Relaxed surfaces of Li5Ta6Se12 (Cm)

Miller indices refer to the conventional cell with roughly a = 6.2 Å, b = 10.7 Å, c = 13.1 Å, beta = 90.0°. A slab's termination, or an adsorbate's site, needn't be the most stable one. Unless it was free, the lattice is the bulk crystal's, which may come from another functional.

A (001) slab (5 Li, 12 Se and 6 Ta atoms, net moment 1 μB), relaxed in r2SCAN with the first 9 atoms held:
23
Lattice="6.2504 0 0 3.1252 5.4233 0 0 0 28.2006" pbc="T T F"
Se 2.908 1.803 12.267
Se 6.033 3.62 12.267
Se 6.024 0 12.704
Li 2.015 0 14.008
Li 4.913 1.922 14.009
Li 8.038 3.501 14.009
Se 7.097 1.869 15.809
Se 3.972 3.554 15.809
Se 3.852 0 15.894
Li 8.15 3.679 7.9
Se 3.846 0.009 9.204
Se 7.102 1.85 9.16
Se 4.013 3.53 9.195
Ta 1.47 0.01 10.781
Ta 5.199 1.477 10.783
Ta 8.31 3.939 10.821
Ta 5.174 1.552 17.45
Ta 4.562 5.42 17.447
Ta 8.321 3.906 17.481
Se 2.854 1.821 18.893
Se 6 3.662 18.894
Se 5.976 0.019 19.358
Li 4.833 2.043 20.339
